Relaxed structures: amorphous Fe59P25B16

A learned potential made each cell by melting and quenching, and DFT then relaxed it at 0 K.

A cell of the glass, with its volume free (B16Fe58P24), relaxed in r2SCAN:
98
Lattice="10.2169 0 0 0 10.2169 0 0 0 10.2169" pbc="T T T"
Fe 4.121 4.504 0.098
P 4.73 6.996 0.197
Fe 1.608 8.592 0.327
B 6.165 10.001 0.355
Fe 8.998 7.162 0.572
Fe 4.783 1.344 0.651
Fe 2.238 2.113 0.685
Fe 1.525 4.586 0.703
Fe 9.86 1.318 0.876
Fe 6.599 5.597 0.86
Fe 4.282 9.106 0.873
Fe 8.029 9.637 0.928
B 2.579 0.132 1.038
Fe 9.095 4.07 1.211
Fe 7.125 1.937 1.317
B 5.648 3.517 1.275
B 10.183 5.784 1.535
P 7.316 7.806 1.95
P 3.807 3.139 2.046
P 0.721 2.851 2.052
B 1.404 0.832 2.289
P 2.896 5.191 2.277
Fe 10.165 9.37 2.289
Fe 4.495 6.786 2.417
Fe 6.122 0.136 2.534
P 7.116 4.083 2.538
Fe 2.239 8.875 2.633
P 8.443 0.675 2.658
Fe 3.6 0.876 2.81
Fe 8.411 5.899 2.806
P 0.37 7.206 2.821
P 4.47 8.966 3.11
Fe 0.626 4.765 3.171
Fe 5.584 2.645 3.298
Fe 8.864 2.887 3.359
B 1.297 0.19 3.902
Fe 2.32 6.708 3.93
Fe 6.303 7.839 3.895
Fe 0.885 2.249 4.266
P 7.144 9.788 4.514
Fe 9.375 0.34 4.629
P 7.681 6.318 4.816
P 4.328 7.171 4.84
Fe 0.655 8.61 4.812
P 3.019 1.451 4.873
Fe 9.909 6.441 4.917
Fe 5.366 0.967 4.995
Fe 3.165 9.246 4.979
P 1.559 4.994 5.148
P 5.024 3.752 5.289
Fe 7.272 4.115 5.337
P 8.69 2.293 5.491
Fe 3.573 5.284 5.729
Fe 9.972 4.087 5.894
Fe 8.037 8.244 5.898
Fe 1.258 0.55 6.156
Fe 2.139 3.046 6.214
Fe 5.897 6.159 6.19
Fe 5.434 8.961 6.153
Fe 1.897 7.238 6.516
Fe 7.614 0.522 6.57
B 9.952 7.649 6.704
P 9.567 9.655 6.74
Fe 3.749 0.969 6.872
Fe 6.088 2.547 6.854
B 0.203 5.941 6.856
Fe 8.276 5.897 7.07
B 5.731 0.57 7.192
P 3.173 9.09 7.282
B 0.327 2.882 7.405
B 6.832 4.415 7.521
Fe 8.426 3.018 7.578
P 3.897 5.904 7.677
P 6.743 7.827 7.7
Fe 3.988 3.652 7.803
B 9.847 4.692 7.955
Fe 1.772 4.918 8.013
Fe 1.004 9.18 8.169
Fe 1.804 1.839 8.303
Fe 9.625 0.928 8.543
Fe 5.244 9.42 8.641
P 4.697 1.722 8.68
Fe 5.896 5.855 8.658
Fe 10.095 6.867 8.661
Fe 3.257 7.578 8.892
Fe 6.953 0.979 8.972
B 7.914 6.834 9.009
Fe 3.122 0.087 9.256
Fe 8.207 4.843 9.287
Fe 0.197 3.302 9.371
Fe 6.163 3.373 9.386
B 2.419 3.496 9.404
P 8.395 2.518 9.796
B 1.211 0.476 9.875
P 1.694 6.468 9.905
B 10.118 5.337 10.009
Fe 6.616 8.009 10.025
P 9.775 9.249 9.975

A cell of the glass, with its volume free (B16Fe60P26), relaxed in r2SCAN:
102
Lattice="10.4648 0 0 0 10.4648 0 0 0 10.4648" pbc="T T T"
Fe 6.231 5.945 0.063
P 1.66 6.913 0.079
Fe 8.341 7.962 0.317
Fe 6.496 3.396 0.384
B 5.787 1.368 0.471
Fe 3.927 0.492 0.805
Fe 2.372 8.961 0.797
Fe 9.056 0.135 0.922
Fe 6.453 9.95 1.09
Fe 10.028 4.272 1.164
Fe 4.096 4.438 1.152
B 9.394 6.254 1.166
Fe 0.124 8.014 1.268
B 4.863 2.367 1.47
B 4.838 6.471 1.548
P 9.301 2.245 1.589
P 1.749 4.458 1.642
P 6.564 7.694 1.611
Fe 4.515 8.569 1.836
Fe 2.856 2.384 1.948
Fe 2.756 6.525 2.017
Fe 7.112 1.739 2.081
P 6.289 4.905 2.086
Fe 0.974 0.299 2.262
B 8.768 5.243 2.42
B 3.068 9.995 2.477
B 7.732 10.253 2.569
P 9.59 9.333 2.746
Fe 8.574 7.207 2.799
Fe 4.833 0.757 3.037
Fe 0.689 2.736 2.984
Fe 0.366 5.927 3.022
Fe 1.74 8.482 3.235
B 6.217 9.563 3.215
Fe 5.071 3.357 3.27
Fe 4.715 5.808 3.542
Fe 9.074 1.11 3.614
Fe 8.961 3.591 3.635
Fe 2.655 4.427 3.745
B 3.359 2.389 3.922
Fe 6.186 7.624 3.938
Fe 7.344 5.401 3.962
Fe 4.157 9.025 4.134
Fe 2.51 0.517 4.213
P 6.545 1.968 4.218
Fe 8.022 9.201 4.243
B 0.616 1.217 4.328
P 2.946 6.791 4.36
P 0.501 4.193 4.754
B 8.056 7.26 4.834
P 0.36 7.549 4.84
Fe 0.1 9.741 4.793
Fe 1.842 2.615 5.317
Fe 5.982 10.23 5.298
Fe 9.633 5.813 5.468
Fe 4.523 2.027 5.581
P 5.403 4.99 5.606
P 8.059 4.081 5.736
P 8.535 0.048 5.807
B 6.861 8.232 5.814
Fe 2.328 8.531 5.845
Fe 4.774 7.186 5.878
P 3.786 10.351 6.019
Fe 1.962 5.38 6.069
Fe 7.518 1.909 6.157
Fe 10.361 1.226 6.257
Fe 7.229 6.177 6.349
Fe 8.964 8.325 6.513
P 2.945 3.446 6.982
Fe 0.638 7.357 7.096
P 0.627 9.671 7.1
Fe 0.761 3.467 7.438
P 3.016 7.048 7.426
B 6.178 7.81 7.401
Fe 7.108 9.637 7.442
P 5.744 1.466 7.45
B 9.273 6.529 7.456
Fe 5.07 3.675 7.598
B 0.19 5.454 7.566
Fe 4.329 8.859 7.65
P 9.19 2.339 7.769
Fe 8.837 4.567 7.796
Fe 5.187 6.092 8.087
Fe 7.681 6.945 8.627
Fe 1.851 5.77 8.726
Fe 7.22 2.459 8.751
P 6.896 4.65 8.84
Fe 1.755 8.562 8.903
Fe 9.715 9.019 8.908
Fe 5.749 0.335 9.252
P 3.739 4.677 9.326
P 0.015 4.319 9.403
Fe 9.99 6.537 9.588
Fe 5.988 8.289 9.554
P 7.757 9.914 9.613
Fe 4.357 2.484 9.76
P 3.999 9.364 9.779
Fe 1.945 3.564 10.093
Fe 3.946 6.891 10.115
P 2.14 1.45 10.369
P 0.676 10.231 10.383
B 7.468 1.304 10.452

A cell of the glass, with its volume free (B16Fe58P24), relaxed in r2SCAN:
98
Lattice="10.2198 0 0 0 10.2198 0 0 0 10.2198" pbc="T T T"
Fe 4.476 9.327 0.093
Fe 2.296 2.386 0.344
Fe 0.223 6.148 0.274
P 0.717 4.004 0.427
P 9.189 0.445 0.469
B 6.184 8.094 0.636
B 6.473 6.29 0.675
B 3.019 0.529 0.886
Fe 7.584 2.297 1.135
Fe 5.631 4.059 1.056
Fe 2.748 4.927 1.169
Fe 7.955 4.916 1.162
Fe 1.016 0.478 1.322
Fe 7.143 9.936 1.274
Fe 4.621 6.821 1.451
Fe 4.688 1.199 1.627
P 1.717 6.928 1.664
P 3.743 3.121 2.044
P 9.385 6.697 2.123
Fe 2.987 8.951 2.12
Fe 7.299 7.498 2.304
Fe 0.023 4.403 2.515
B 6.361 5.559 2.453
Fe 9.137 0.628 2.678
Fe 5.401 8.908 2.665
P 0.583 2.241 2.836
Fe 2.576 1.328 3.016
P 8.363 3.318 3.014
B 2.65 5.869 3.049
Fe 4.496 5.025 3.143
B 7.586 9.331 3.18
P 0.976 9.572 3.236
B 3.844 7.269 3.347
Fe 2.43 3.886 3.66
Fe 8.1 5.552 3.686
P 4.514 0.448 3.751
Fe 1.761 7.546 3.791
Fe 9.396 8.245 3.844
Fe 5.735 6.763 4.127
B 6.216 4.768 4.27
P 0.99 5.414 4.35
P 8.358 0.075 4.686
Fe 0.409 0.822 4.782
B 7.603 3.973 4.864
Fe 4.348 8.583 4.917
Fe 8.435 2.226 5.031
P 2.229 2.274 5.094
P 4.15 4.066 5.15
Fe 3.294 6.149 5.166
Fe 7.035 8.462 5.213
Fe 5.944 0.492 5.444
Fe 2.906 0.222 5.502
P 8.723 6.827 5.567
Fe 6.019 3.03 5.734
Fe 9.435 4.682 5.839
P 2.276 8.215 5.906
P 0.078 2.695 6.05
Fe 6.996 5.567 6.202
Fe 0.688 6.697 6.167
Fe 1.859 4.17 6.308
Fe 9.457 8.87 6.344
P 5.259 6.935 6.47
B 7.364 1.554 6.592
P 1.087 0.006 6.84
B 4.385 0.55 6.77
Fe 3.848 2.47 6.776
Fe 9.337 1.02 7.078
P 7.395 9.871 7.205
Fe 4.535 4.909 7.291
Fe 7.794 3.404 7.363
Fe 5.083 9.006 7.379
B 0.591 5.123 7.518
Fe 2.966 6.683 7.568
Fe 7.575 7.489 7.663
B 5.746 3.381 7.776
Fe 5.8 1.353 7.923
Fe 1.328 8.481 8.069
Fe 3.04 0.387 8.257
P 2.266 2.583 8.292
Fe 0.096 3.229 8.311
Fe 8.95 5.574 8.281
B 0.943 6.504 8.5
B 3.476 8.54 8.589
B 9.771 7.493 8.755
Fe 9.097 9.372 8.822
Fe 2.068 4.756 8.925
Fe 6.562 5.061 9.047
Fe 0.702 0.819 9.073
Fe 8.084 1.47 9.069
Fe 5.294 7.193 9.091
Fe 6.63 9.384 9.245
Fe 4.362 3.089 9.315
P 8.394 3.628 9.562
P 4.124 5.362 9.623
Fe 2.69 7.207 9.963
P 2.059 9.369 10.015
P 5.955 1.306 10.106
Fe 8.114 7.382 10.103

A cell of the glass, with its volume free (B16Fe60P26), relaxed in r2SCAN:
102
Lattice="10.3469 0 0 0 10.3469 0 0 0 10.3469" pbc="T T T"
B 7.399 8.468 0.115
Fe 6.103 1.816 0.199
P 9.881 2.729 0.169
Fe 3.224 9.461 0.24
Fe 6.273 4.319 0.356
Fe 7.028 6.577 0.804
B 2.702 2.911 0.936
B 4.451 3.144 0.911
Fe 9.255 8.373 0.983
Fe 5.62 8.771 0.952
Fe 7.667 0.094 1.117
P 7.853 2.553 1.218
Fe 8.89 4.557 1.15
P 0.057 6.569 1.299
Fe 1.982 0.942 1.509
Fe 2.392 6.646 1.513
B 2.479 4.628 1.572
Fe 4.633 0.657 1.845
Fe 0.919 3.388 1.853
Fe 4.528 5.053 2.045
P 4.495 7.229 2.046
B 7.473 8.417 1.972
P 0.056 9.886 2.061
B 5.488 2.817 2.164
P 2.528 9.228 2.469
Fe 9.651 1.623 2.566
P 6.923 5.097 2.573
B 6.335 9.736 2.607
Fe 8.745 6.464 2.746
Fe 6.941 1.484 2.926
Fe 3.401 2.999 2.868
Fe 0.74 7.824 3.053
P 9.851 4.478 3.296
Fe 6.445 7.216 3.266
Fe 4.627 8.898 3.433
P 1.456 2.031 3.501
B 5.01 1.934 3.624
Fe 1.797 5.064 3.656
B 5.435 0.303 3.919
Fe 5.838 3.788 3.941
Fe 3.237 0.621 3.968
Fe 9.904 9.527 4.26
P 8.539 0.95 4.396
P 3.927 4.622 4.417
Fe 7.191 9.557 4.44
Fe 8.603 3.128 4.599
P 8.536 7.705 4.581
Fe 2.645 8.409 4.679
P 1.118 6.726 5.028
Fe 0.258 1.403 5.226
P 5.015 7.631 5.156
Fe 6.306 1.638 5.331
Fe 2.256 3.08 5.508
P 6.966 3.778 5.828
Fe 5.94 5.782 5.938
Fe 3.249 6.177 5.883
Fe 5.077 9.753 5.984
P 4.137 1.465 6.145
P 10.156 3.371 6.144
Fe 2.319 0.164 6.252
Fe 4.678 3.644 6.399
P 0.253 9.818 6.377
Fe 9.812 7.576 6.469
Fe 7.24 8.002 6.538
Fe 0.908 5.157 6.587
P 7.204 0.029 6.742
Fe 8.432 5.532 6.752
Fe 8.336 2.134 6.938
P 2.986 8.359 6.953
B 2.847 4.466 7.165
Fe 5.003 7.658 7.621
Fe 0.261 1.455 7.782
Fe 2.979 2.393 7.804
Fe 5.801 1.484 7.933
B 6.686 6.344 7.854
Fe 9.008 9.766 7.851
Fe 6.89 4.052 8.037
Fe 4.696 5.369 8.13
Fe 2.37 6.303 8.184
Fe 3.953 10.139 8.151
P 10.215 6.093 8.316
B 1.681 4.073 8.392
Fe 1.462 9.099 8.378
Fe 9.708 3.87 8.519
Fe 8.209 7.397 8.836
Fe 6.592 9.641 8.895
P 5.058 3.296 8.997
P 2.014 0.619 9.249
Fe 8.252 1.432 9.261
B 6.182 7.576 9.406
P 10.088 8.452 9.382
B 4.773 8.687 9.396
P 8.014 5.265 9.476
Fe 1.462 2.642 9.747
B 8.487 9.613 9.751
P 2.33 7.595 9.894
B 5.029 0.029 10.047
Fe 3.785 1.659 9.968
Fe 3.337 4.424 9.955
Fe 10.245 0.376 10.233
Fe 0.99 5.123 10.193
Fe 4.415 6.75 10.187
